Relaxed structures from a DFT study of interstitial H in amorphous InGaZnO4

They can include metastable forms and reference structures, such as a clean host or a free molecule. Learned potentials proposed many of the starting structures, and made any amorphous part.

A periodic cell (24 Ga, 1 H, 24 In, 96 O and 24 Zn atoms, charge -1), relaxed in r2SCAN:
169
Lattice="12.9342 0 0 0 12.9342 0 0 0 12.9342" pbc="T T T"
Zn 5.516 0.978 0.015
O 1.06 1.359 0.032
In 7.585 8.708 0.111
O 0.451 11.281 0.111
O 12.057 3.26 0.195
In 10.228 11.775 0.236
O 1.991 4.357 0.302
O 11.582 8.61 0.261
In 10.197 4.111 0.593
O 5.359 12.039 0.718
O 8.893 2.481 0.922
Zn 3.839 3.724 0.897
O 10.915 6.081 0.932
O 8.298 5.129 0.956
O 1.013 6.946 0.954
Zn 7.146 3.575 1.143
O 2.651 9.578 1.106
Zn 7.193 11.447 1.319
O 10.989 0.319 1.441
In 4.658 9.947 1.524
Zn 2.197 1.321 1.59
Zn 12.146 1.912 1.579
O 4.692 7.445 1.563
Ga 1.535 10.974 1.593
O 8.974 8.103 1.806
Ga 10.682 8.868 1.849
O 2.717 12.388 1.821
O 6.669 9.6 1.889
In 2.6 7.639 1.992
Zn 12.475 6.358 2.05
Ga 8.808 6.302 2.221
O 10.38 10.643 2.222
O 7.917 12.876 2.215
O 5.682 3.915 2.406
O 3.061 2.808 2.576
In 9.414 1.347 2.703
O 10.782 2.992 2.721
O 0.448 0.983 2.784
Zn 11.958 12.271 2.888
In 5.271 5.89 2.959
O 0.384 10.883 3.009
O 11.749 7.978 3.104
O 5.207 0.565 3.176
O 3.098 5.919 3.24
O 0.029 4.996 3.311
O 7.224 6.582 3.295
Zn 4.897 2.46 3.377
Zn 7.381 8.64 3.435
Ga 3.728 12.422 3.35
In 1.89 4.189 3.605
O 4.184 10.652 3.619
O 2.254 8.672 3.746
Ga 6.902 0.026 3.821
O 9.711 5.764 3.765
O 10.434 12.895 4.126
O 7.835 1.563 4.262
In 11.306 4.21 4.315
In 0.303 9.21 4.299
In 9.642 10.906 4.347
O 7.465 11.245 4.411
Ga 0.967 1.066 4.517
O 8.994 8.842 4.64
O 2.744 0.367 4.701
Zn 7.91 5.542 4.921
In 10.626 7.475 4.88
O 0.978 2.836 4.978
Zn 2.333 6.756 5.029
Ga 3.302 9.634 5.048
O 6.197 8.83 5.08
O 5.446 5.869 5.159
O 11.464 9.806 5.186
O 0.506 7.321 5.333
O 5.058 2.736 5.351
O 12.829 0.117 5.667
O 2.752 4.777 5.7
Ga 6.199 10.798 5.748
O 5.954 12.83 5.771
O 10.963 2.78 5.854
O 3.531 7.97 5.924
Ga 4.561 4.451 5.959
O 11.091 5.631 5.958
O 1.636 10.098 6.013
In 7.083 2 6.146
O 7.973 3.963 6.066
Ga 5.272 7.54 6.052
In 10.777 0.623 6.164
In 4.138 0.879 6.257
Zn 7.907 8.52 6.27
O 4.416 10.55 6.316
O 8.124 6.637 6.533
O 9.96 11.501 6.469
Zn 1.032 11.907 6.602
In 1.463 3.424 6.902
Ga 9.581 3.463 6.867
In 12.661 6.515 7.042
Ga 11.103 9.95 7.023
O 10.844 8.023 7.067
O 8.946 1.665 7.16
O 7.236 10.089 7.229
O 2.772 12.549 7.451
O 3.263 2.429 7.568
O 5.319 4.544 7.646
Zn 9.741 6.482 7.741
O 5.806 7.552 7.814
Ga 1.239 9.411 7.771
O 5.8 1.564 7.944
O 12.709 10.686 7.867
Zn 8.628 11.288 7.856
O 0.645 1.827 8.01
O 0.593 4.902 7.986
Ga 3.72 11.033 7.985
O 9.786 4.573 8.334
In 6.97 5.844 8.284
O 0.671 7.813 8.325
O 10.98 0.477 8.509
Ga 4.793 3.018 8.511
Zn 2.194 1.004 8.74
O 10.176 10.234 8.75
O 2.596 9.912 8.861
In 6.101 9.266 9.03
O 5.202 11.223 9.001
Zn 6.006 0.055 9.14
Zn 9.128 1.165 9.064
O 7.953 12.56 9.091
O 8.523 7.103 9.192
Ga 12.304 1.584 9.283
In 11.595 11.605 9.565
Zn 0.451 4.418 9.827
O 11.806 3.196 9.968
H 4.596 8.661 9.997
Ga 10.089 3.948 10.08
O 7.005 4.957 10.142
In 9.557 8.692 10.07
O 0.044 0.084 10.235
Zn 0.246 7.557 10.173
O 4.539 3.196 10.267
O 7.691 9.743 10.262
O 2.966 0.678 10.406
O 8.987 2.525 10.355
O 11.305 7.613 10.544
O 1.577 3.095 10.784
In 7.871 11.67 11.026
O 0.598 5.88 11.064
Ga 3.232 2.311 11.18
Zn 8.067 6.185 11.185
O 0.965 9.078 11.152
In 3.078 9.179 11.16
O 5.984 12.7 11.16
Zn 5.966 3.961 11.383
O 11.171 10.747 11.447
O 9.961 5.117 11.498
O 3.023 11.245 11.609
O 9.287 0.055 11.732
In 1.498 12.668 11.704
O 9.109 7.754 11.946
Ga 4.804 11.476 11.918
O 3.209 7.162 12.035
Zn 8.484 1.788 12.083
O 6.532 7.215 12.115
Ga 10.785 6.947 12.211
Ga 12.603 9.783 12.217
O 5.058 9.673 12.318
O 6.636 2.464 12.498
Ga 0.785 3.139 12.455
Ga 1.742 6.029 12.456
Ga 4.905 6.731 12.704
O 4.96 4.911 12.812
O 3.805 1.951 12.903
O 8.351 10.677 12.864

A periodic cell (24 Ga, 1 H, 24 In, 96 O and 24 Zn atoms, charge -1), relaxed in HSE06:
169
Lattice="12.9342 0 0 0 12.9342 0 0 0 12.9342" pbc="T T T"
O 1.077 1.362 0.023
O 0.481 11.282 0.111
O 12.051 3.251 0.206
In 7.626 8.688 0.154
In 10.212 11.773 0.24
O 1.976 4.363 0.286
O 11.583 8.636 0.269
In 10.199 4.128 0.553
O 5.353 12.037 0.714
O 8.916 2.497 0.918
Zn 3.813 3.728 0.882
O 10.96 6.07 0.892
O 8.319 5.133 0.972
O 1.037 6.936 0.965
Zn 7.156 3.581 1.145
O 2.663 9.578 1.125
Zn 7.187 11.448 1.304
O 10.975 0.304 1.447
In 4.664 9.945 1.522
Zn 2.171 1.319 1.606
Zn 12.111 1.917 1.605
O 4.683 7.43 1.584
Ga 1.544 10.973 1.6
O 8.993 8.08 1.809
O 2.709 12.393 1.839
Ga 10.693 8.867 1.863
O 6.667 9.592 1.888
In 2.605 7.64 2.004
Zn 12.49 6.339 2.051
O 10.361 10.632 2.229
O 7.916 12.868 2.216
Ga 8.785 6.294 2.253
O 5.694 3.923 2.421
O 3.049 2.821 2.575
In 9.405 1.34 2.699
O 0.438 0.99 2.796
O 10.766 2.971 2.755
Zn 11.953 12.267 2.892
In 5.26 5.88 2.97
O 0.374 10.865 2.998
O 11.75 7.966 3.11
O 5.209 0.563 3.19
O 3.092 5.913 3.248
O 0.023 4.97 3.324
O 7.207 6.581 3.304
Zn 4.889 2.464 3.374
Ga 3.735 12.42 3.352
Zn 7.363 8.64 3.451
In 1.89 4.19 3.622
O 4.175 10.646 3.601
O 2.246 8.672 3.744
Ga 6.905 0.021 3.819
O 9.704 5.769 3.78
O 10.423 12.878 4.134
O 7.837 1.549 4.26
In 11.288 4.209 4.319
In 0.303 9.205 4.298
In 9.639 10.9 4.358
O 7.465 11.25 4.425
Ga 0.974 1.07 4.522
O 8.995 8.839 4.639
O 2.752 0.372 4.695
Zn 7.902 5.534 4.939
In 10.628 7.483 4.879
O 1.019 2.829 4.995
Zn 2.343 6.757 5.036
Ga 3.3 9.634 5.036
O 6.2 8.83 5.095
O 5.431 5.877 5.162
O 11.468 9.794 5.183
O 0.517 7.325 5.336
O 5.061 2.741 5.352
O 12.83 0.128 5.668
O 2.76 4.776 5.708
Ga 6.203 10.805 5.761
O 5.948 12.838 5.782
O 10.967 2.775 5.851
O 11.099 5.646 5.946
O 3.538 7.981 5.913
O 7.991 3.929 6.037
Ga 4.565 4.452 5.964
O 1.634 10.096 6.001
In 7.088 1.989 6.136
Ga 5.272 7.545 6.059
In 10.779 0.617 6.152
In 4.141 0.888 6.241
Zn 7.908 8.516 6.269
O 4.414 10.558 6.293
O 9.971 11.486 6.474
O 8.076 6.624 6.556
Zn 1.024 11.901 6.594
In 1.481 3.426 6.909
Ga 9.579 3.437 6.861
In 12.667 6.511 7.024
Ga 11.106 9.94 7.021
O 8.954 1.64 7.141
O 10.816 8.022 7.052
O 7.238 10.091 7.227
O 2.775 12.554 7.429
O 3.282 2.427 7.555
O 5.322 4.553 7.648
Zn 9.723 6.45 7.714
O 5.787 7.58 7.827
Ga 1.238 9.408 7.756
O 5.827 1.581 7.943
O 12.708 10.683 7.858
Zn 8.641 11.264 7.873
O 0.66 1.846 8.023
O 0.603 4.907 7.966
Ga 3.709 11.034 7.957
O 9.802 4.545 8.319
In 6.929 5.887 8.324
O 0.63 7.827 8.308
O 10.995 0.474 8.508
Ga 4.808 3.02 8.502
Zn 2.208 0.997 8.725
O 2.595 9.91 8.83
O 10.198 10.223 8.765
Zn 9.137 1.153 9.05
In 6.08 9.297 9.03
O 5.197 11.236 8.953
Zn 6.026 0.05 9.124
O 7.967 12.548 9.101
O 8.538 7.08 9.19
Ga 12.315 1.584 9.281
In 11.605 11.604 9.557
Zn 0.461 4.425 9.815
O 11.813 3.194 9.964
H 4.59 8.686 10
In 9.547 8.672 10.049
Ga 10.096 3.936 10.068
O 0.049 0.078 10.225
O 6.973 4.986 10.155
Zn 0.246 7.576 10.168
O 7.701 9.754 10.215
O 9.005 2.51 10.344
O 4.525 3.193 10.252
O 2.946 0.689 10.407
O 11.307 7.642 10.559
O 1.567 3.104 10.791
O 0.631 5.898 11.04
In 7.864 11.655 11.027
Ga 3.216 2.318 11.17
Zn 8.077 6.178 11.199
O 0.971 9.083 11.166
In 3.072 9.187 11.202
O 5.98 12.671 11.154
Zn 5.934 3.964 11.385
O 9.946 5.106 11.48
O 11.199 10.795 11.461
O 3.015 11.258 11.592
In 1.491 12.676 11.698
O 9.243 0.038 11.766
O 9.115 7.765 11.937
Ga 4.787 11.477 11.926
O 3.222 7.169 12.041
Zn 8.489 1.796 12.081
Ga 10.796 6.987 12.22
O 6.547 7.226 12.166
Ga 12.608 9.804 12.221
O 5.016 9.676 12.323
Ga 1.749 6.038 12.448
O 6.644 2.475 12.498
Ga 0.776 3.136 12.459
Ga 4.912 6.74 12.721
O 4.952 4.923 12.823
Zn 5.512 0.986 12.915
O 3.813 1.966 12.88
O 8.345 10.658 12.858

A periodic cell (24 Ga, 24 In, 96 O and 24 Zn atoms), relaxed in r2SCAN:
168
Lattice="12.9342 0 0 0 12.9342 0 0 0 12.9342" pbc="T T T"
In 7.616 8.788 0.048
O 1.042 1.389 0.08
O 0.403 11.298 0.111
O 12.074 3.287 0.211
O 11.514 8.602 0.244
In 10.199 11.852 0.273
O 1.993 4.378 0.356
In 10.223 4.101 0.628
O 5.339 11.975 0.626
O 8.225 5.222 0.795
Zn 3.857 3.73 0.911
O 8.846 2.561 0.952
O 10.849 6.095 0.975
O 0.974 6.976 0.961
O 2.589 9.568 1.026
Zn 7.102 3.61 1.13
Zn 7.157 11.467 1.349
O 10.994 0.375 1.461
In 4.626 9.962 1.502
Zn 2.227 1.318 1.602
Zn 12.188 1.933 1.598
O 4.622 7.479 1.599
Ga 1.488 10.999 1.597
O 8.951 8.148 1.78
O 6.631 9.606 1.829
O 2.719 12.367 1.823
Ga 10.665 8.898 1.854
Ga 8.811 6.33 2.142
Zn 12.446 6.362 2.066
In 2.547 7.615 2.055
O 10.396 10.677 2.225
O 7.908 12.929 2.162
O 5.661 3.946 2.402
O 3.076 2.804 2.59
In 9.411 1.377 2.708
O 10.786 3.014 2.71
O 0.475 0.994 2.811
Zn 11.97 12.318 2.91
In 5.25 5.918 2.99
O 0.367 10.904 3.021
O 5.214 0.571 3.121
O 11.764 8.007 3.085
O 7.22 6.585 3.233
O 0.027 4.989 3.307
O 3.08 5.918 3.283
Ga 3.745 12.423 3.348
Zn 4.912 2.466 3.388
Zn 7.394 8.65 3.372
In 1.887 4.176 3.609
O 4.225 10.653 3.592
O 9.7 5.775 3.693
O 2.251 8.781 3.701
Ga 6.91 0.037 3.792
O 10.457 0.009 4.136
O 7.848 1.562 4.244
In 11.294 4.22 4.312
In 0.32 9.229 4.325
In 9.681 10.936 4.342
O 7.499 11.235 4.324
Ga 1.007 1.065 4.543
O 9.033 8.85 4.561
O 2.777 0.342 4.723
In 10.642 7.476 4.83
Zn 7.899 5.555 4.868
O 1.015 2.836 5
Ga 3.324 9.641 5.037
Zn 2.35 6.695 5.114
O 6.25 8.818 5.077
O 5.467 5.877 5.178
O 11.482 9.813 5.192
O 0.533 7.306 5.322
O 5.1 2.728 5.362
O 12.882 0.117 5.703
O 2.802 4.767 5.749
Ga 6.24 10.792 5.673
O 5.993 12.805 5.707
O 3.574 7.964 5.849
O 11.003 2.828 5.903
O 8.038 3.958 5.944
O 11.058 5.645 5.925
Ga 4.617 4.444 5.989
O 1.668 10.083 6.035
In 7.12 2.03 6.122
Ga 5.312 7.554 6.079
In 10.83 0.672 6.174
Zn 7.996 8.519 6.183
In 4.186 0.832 6.274
O 4.475 10.531 6.294
O 10.039 11.544 6.449
O 8.003 6.626 6.507
Zn 1.099 11.895 6.621
In 1.49 3.429 6.927
Ga 9.59 3.548 6.866
In 12.631 6.517 7.026
O 10.83 8.033 7.027
Ga 11.141 9.959 7.03
O 7.388 10.147 7.112
O 8.953 1.74 7.182
O 2.877 12.471 7.504
O 3.288 2.403 7.558
O 5.419 4.496 7.671
Zn 9.636 6.612 7.702
Ga 1.284 9.401 7.815
Zn 8.72 11.393 7.814
O 5.796 1.482 7.92
O 5.653 7.584 7.913
O 12.746 10.689 7.893
O 0.672 1.826 8.031
O 0.584 4.914 7.978
Ga 3.813 10.899 8.01
O 9.668 4.716 8.344
O 0.609 7.824 8.321
In 6.94 5.928 8.398
O 10.972 0.504 8.498
Ga 4.823 2.962 8.497
Zn 2.224 0.964 8.711
O 10.185 10.249 8.744
O 8.3 7.612 8.901
In 6.555 9.215 8.867
O 2.688 9.791 8.874
O 5.327 11.006 9.027
Zn 9.123 1.213 9.069
O 7.982 12.563 9.096
Zn 6.016 12.873 9.078
Ga 12.294 1.616 9.271
In 11.594 11.627 9.554
Zn 0.423 4.447 9.829
O 11.758 3.246 9.886
Ga 10.049 4.007 10.063
In 9.569 8.74 10.137
O 4.548 3.215 10.244
Zn 0.208 7.556 10.163
O 12.919 0.129 10.271
O 8.942 2.589 10.34
O 7.082 5.085 10.267
O 2.939 0.716 10.413
O 11.253 7.563 10.511
O 7.699 9.785 10.48
O 1.568 3.148 10.809
O 0.545 5.895 11.098
O 0.813 9.127 11.147
In 7.877 11.762 11.07
O 5.938 12.704 11.098
Ga 3.227 2.349 11.164
Zn 5.95 3.981 11.361
O 11.067 10.783 11.439
O 10.004 5.096 11.546
O 2.955 11.326 11.622
Zn 7.991 5.988 11.734
In 2.797 9.244 11.694
In 1.451 12.741 11.714
O 9.278 0.151 11.765
Ga 4.769 11.445 11.801
O 9.077 7.687 11.938
Zn 8.458 1.868 12.088
O 3.159 7.159 12.063
Ga 10.771 6.912 12.201
O 6.483 7.273 12.204
O 4.885 9.621 12.206
Ga 12.474 9.836 12.232
O 6.599 2.475 12.488
Ga 0.803 3.166 12.486
Ga 1.7 6.02 12.484
O 4.946 4.936 12.799
Ga 4.86 6.758 12.751
Zn 5.478 0.957 12.9
O 3.79 1.971 12.891
O 8.365 10.754 12.91

A periodic cell (24 Ga, 1 H, 24 In, 96 O and 24 Zn atoms, charge +1), relaxed in r2SCAN:
169
Lattice="12.9342 0 0 0 12.9342 0 0 0 12.9342" pbc="T T T"
O 1.11 1.359 0.036
O 0.439 11.258 0.104
O 12.127 3.269 0.241
O 11.564 8.556 0.249
O 2.032 4.37 0.254
In 7.726 8.754 0.254
In 10.212 11.829 0.29
H 7.452 5.93 0.424
O 5.34 11.299 0.41
In 10.28 4.061 0.609
Zn 3.852 3.743 0.896
O 8.033 5.314 0.936
O 0.961 6.922 0.922
O 8.821 2.632 0.966
O 10.742 6.066 1.044
O 2.677 9.539 1.086
Zn 7.042 3.527 1.157
Zn 7.082 11.468 1.276
O 10.98 0.379 1.468
Zn 2.204 1.292 1.616
Zn 12.191 1.924 1.633
O 4.628 7.503 1.574
Ga 1.56 10.952 1.564
In 4.63 9.843 1.749
O 2.756 12.361 1.806
O 9.049 8.151 1.865
Ga 10.76 8.913 1.873
In 2.518 7.611 2.007
O 6.684 9.558 1.964
Zn 12.439 6.345 2.055
Ga 8.91 6.353 2.249
O 10.444 10.678 2.24
O 7.895 12.863 2.161
O 5.633 3.949 2.4
O 3.061 2.797 2.552
In 9.399 1.357 2.705
O 10.78 3.013 2.704
O 0.47 0.955 2.796
Zn 11.969 12.271 2.901
In 5.277 5.942 2.993
O 0.409 10.872 2.987
O 5.213 0.531 3.09
O 11.787 7.975 3.108
O 3.105 5.919 3.235
O 0.038 4.98 3.283
O 7.254 6.601 3.296
Zn 4.892 2.435 3.356
Ga 3.715 12.435 3.369
Zn 7.393 8.643 3.519
In 1.905 4.182 3.604
O 4.186 10.673 3.691
Ga 6.899 0.021 3.793
O 9.719 5.75 3.78
O 2.288 8.681 3.753
O 10.426 12.919 4.13
O 7.81 1.583 4.208
In 11.332 4.21 4.323
In 0.334 9.229 4.308
In 9.652 10.927 4.37
O 7.48 11.262 4.421
Ga 0.971 1.068 4.535
O 2.759 0.401 4.706
O 9.015 8.853 4.681
Zn 7.916 5.592 4.94
In 10.663 7.501 4.901
O 0.966 2.843 4.97
Zn 2.34 6.75 5.051
O 6.203 8.859 5.143
Ga 3.301 9.637 5.093
O 5.442 5.947 5.194
O 11.483 9.798 5.191
O 5.073 2.768 5.323
O 0.511 7.329 5.33
O 12.825 0.113 5.664
O 2.753 4.776 5.683
O 5.944 12.851 5.742
Ga 6.212 10.839 5.771
O 10.986 2.812 5.871
Ga 4.568 4.485 5.932
O 11.087 5.643 5.947
O 3.503 7.979 5.974
O 1.645 10.108 6.024
In 7.112 2.056 6.105
O 8.005 4.007 6.053
Ga 5.253 7.612 6.14
In 10.787 0.655 6.169
In 4.15 0.903 6.262
Zn 7.933 8.585 6.318
O 4.434 10.547 6.341
O 9.997 11.521 6.473
O 8.068 6.689 6.574
Zn 1.01 11.914 6.63
In 1.468 3.417 6.896
Ga 9.609 3.528 6.876
In 12.662 6.501 7.031
Ga 11.133 9.963 7.029
O 8.964 1.714 7.147
O 10.851 8.034 7.09
O 7.262 10.158 7.259
O 2.757 12.541 7.455
O 3.274 2.428 7.565
O 5.302 4.597 7.633
Zn 9.714 6.557 7.795
Ga 1.26 9.377 7.753
O 5.841 1.628 7.9
O 5.709 7.676 7.95
O 12.756 10.678 7.883
Zn 8.678 11.337 7.875
O 0.657 1.822 8.011
O 0.597 4.895 7.971
Ga 3.723 11.048 7.978
In 6.907 5.935 8.256
O 0.688 7.787 8.319
O 9.8 4.649 8.355
O 10.994 0.494 8.523
Ga 4.802 3.053 8.478
Zn 2.199 0.993 8.746
O 10.224 10.268 8.745
O 2.684 9.8 8.827
Zn 6.086 0.108 9.047
Zn 9.164 1.232 9.047
O 5.21 11.332 8.96
In 6.151 9.388 9.102
O 8.002 12.614 9.118
O 8.467 7.249 9.197
Ga 12.321 1.597 9.292
In 11.634 11.62 9.574
Zn 0.435 4.434 9.808
O 11.807 3.206 9.976
Ga 10.115 3.994 10.089
O 6.952 5.109 10.134
Zn 0.142 7.518 10.127
In 9.604 8.79 10.113
O 4.559 3.195 10.242
O 0.066 0.096 10.252
O 8.982 2.594 10.334
O 7.777 9.85 10.289
O 2.991 0.68 10.412
O 11.226 7.536 10.53
O 1.547 3.099 10.752
O 4.946 9.448 10.925
Zn 8.009 6.392 11.031
O 0.777 9.133 11.019
In 2.837 9.17 10.995
Ga 3.196 2.354 11.123
O 0.56 5.885 11.059
In 7.934 11.753 11.065
O 5.963 12.684 11.138
Zn 5.923 4.085 11.341
O 11.086 10.76 11.455
O 10.009 5.095 11.58
O 2.976 11.183 11.604
Ga 4.801 11.24 11.557
In 1.526 12.665 11.718
O 9.279 0.157 11.822
O 3.173 7.21 11.964
O 9.091 7.756 11.962
Zn 8.509 1.899 12.075
Ga 10.735 6.894 12.222
Ga 12.521 9.802 12.219
Zn 5.457 1.126 12.389
O 6.672 2.585 12.394
Ga 1.732 6.034 12.422
O 6.579 7.22 12.387
Ga 0.827 3.131 12.454
Ga 4.842 6.798 12.71
O 3.835 2 12.832
O 4.941 4.98 12.802
O 8.38 10.721 12.905

A periodic cell (24 Ga, 1 H, 24 In, 96 O and 24 Zn atoms, charge +1), relaxed in HSE06:
169
Lattice="12.9342 0 0 0 12.9342 0 0 0 12.9342" pbc="T T T"
O 1.141 1.357 0.025
O 0.466 11.247 0.107
O 2.027 4.385 0.24
O 12.143 3.249 0.261
O 11.557 8.564 0.252
In 7.74 8.751 0.286
In 10.198 11.826 0.288
H 7.437 5.955 0.439
O 5.344 11.261 0.427
In 10.308 4.056 0.601
Zn 3.839 3.748 0.88
O 8.023 5.338 0.928
O 0.976 6.912 0.936
O 8.836 2.655 0.963
O 10.736 6.056 1.048
Zn 7.048 3.55 1.138
O 2.693 9.535 1.121
Zn 7.091 11.454 1.289
O 10.959 0.364 1.474
Zn 2.179 1.283 1.638
O 4.62 7.49 1.591
Ga 1.57 10.944 1.573
Zn 12.165 1.914 1.658
In 4.639 9.826 1.767
O 2.749 12.36 1.826
O 9.058 8.137 1.869
Ga 10.763 8.911 1.879
In 2.518 7.61 2.02
O 6.687 9.543 1.979
Zn 12.441 6.338 2.062
O 10.428 10.67 2.244
O 7.875 12.874 2.168
Ga 8.91 6.344 2.254
O 5.626 3.955 2.387
O 3.044 2.806 2.55
In 9.388 1.349 2.705
O 10.763 2.997 2.722
O 0.459 0.949 2.809
Zn 11.956 12.253 2.9
In 5.272 5.931 2.999
O 0.4 10.851 2.979
O 5.21 0.53 3.116
O 11.781 7.97 3.116
O 3.099 5.913 3.238
Zn 4.879 2.442 3.348
O 0.029 4.957 3.289
O 7.248 6.584 3.297
Ga 3.719 12.427 3.374
Zn 7.394 8.62 3.532
In 1.9 4.183 3.613
O 4.175 10.662 3.685
Ga 6.897 0.023 3.806
O 9.715 5.75 3.785
O 2.275 8.674 3.758
O 10.414 12.906 4.138
O 7.817 1.571 4.223
In 11.313 4.212 4.321
In 0.33 9.222 4.309
In 9.649 10.922 4.387
O 7.485 11.27 4.436
Ga 0.974 1.068 4.54
O 2.762 0.399 4.703
O 9.023 8.85 4.685
Zn 7.927 5.585 4.947
In 10.667 7.508 4.905
O 1.001 2.834 4.98
Zn 2.347 6.748 5.054
Ga 3.292 9.632 5.089
O 5.424 5.954 5.191
O 6.213 8.855 5.153
O 11.488 9.791 5.196
O 5.081 2.774 5.319
O 0.517 7.332 5.334
O 12.824 0.127 5.672
O 2.757 4.77 5.682
Ga 6.216 10.838 5.779
O 5.935 12.846 5.752
O 10.985 2.812 5.862
Ga 4.569 4.485 5.929
O 11.101 5.658 5.932
O 8.025 3.989 6.047
O 3.507 7.981 5.967
O 1.641 10.102 6.024
In 7.124 2.061 6.105
Ga 5.251 7.618 6.138
In 10.786 0.653 6.16
In 4.155 0.908 6.238
Zn 7.936 8.579 6.318
O 4.434 10.535 6.324
O 10.007 11.512 6.483
O 8.038 6.676 6.589
Zn 1.001 11.906 6.625
In 1.485 3.412 6.897
Ga 9.618 3.516 6.882
In 12.672 6.491 7.017
Ga 11.134 9.956 7.034
O 8.98 1.705 7.14
O 10.824 8.034 7.082
O 7.27 10.159 7.256
O 2.763 12.537 7.432
O 3.295 2.418 7.544
O 5.3 4.601 7.626
Ga 1.251 9.375 7.748
Zn 9.696 6.543 7.79
O 5.872 1.642 7.891
O 0.619 4.898 7.95
O 5.699 7.702 7.95
O 12.753 10.676 7.882
Zn 8.69 11.322 7.895
O 0.68 1.835 8.023
Ga 3.718 11.043 7.951
In 6.871 5.963 8.263
O 0.645 7.799 8.308
O 9.831 4.64 8.352
O 11.011 0.491 8.529
Ga 4.816 3.049 8.459
Zn 2.219 0.979 8.728
O 2.678 9.803 8.811
O 10.243 10.262 8.764
O 5.215 11.338 8.904
Zn 6.103 0.097 9.021
Zn 9.178 1.228 9.044
In 6.145 9.416 9.091
O 8.014 12.613 9.131
O 8.454 7.257 9.192
Ga 12.34 1.592 9.292
In 11.641 11.62 9.576
Zn 0.462 4.436 9.794
O 11.831 3.203 9.965
Ga 10.147 3.993 10.089
O 6.915 5.145 10.128
Zn 0.124 7.534 10.13
In 9.591 8.78 10.103
O 0.074 0.084 10.249
O 4.556 3.176 10.219
O 9.021 2.594 10.332
O 7.784 9.867 10.255
O 2.975 0.678 10.412
O 11.21 7.557 10.55
O 1.551 3.106 10.763
O 4.931 9.473 10.889
O 0.592 5.901 11.033
Zn 7.923 6.46 11.025
O 0.78 9.137 11.027
In 2.833 9.184 10.972
Ga 3.189 2.351 11.11
In 7.919 11.748 11.07
O 5.952 12.66 11.142
Zn 5.893 4.095 11.325
O 11.111 10.8 11.475
O 10.07 5.077 11.59
O 2.971 11.181 11.609
Ga 4.792 11.232 11.591
In 1.523 12.662 11.716
O 9.235 0.145 11.852
O 3.171 7.236 11.965
O 9.07 7.756 11.959
Zn 8.521 1.916 12.072
Ga 10.707 6.884 12.22
Ga 12.523 9.807 12.227
Zn 5.475 1.156 12.345
O 6.685 2.61 12.375
Ga 1.733 6.05 12.415
O 6.552 7.271 12.399
Ga 0.838 3.127 12.463
Ga 4.827 6.811 12.72
O 3.856 2.022 12.803
O 4.932 5.001 12.791
O 8.374 10.709 12.901
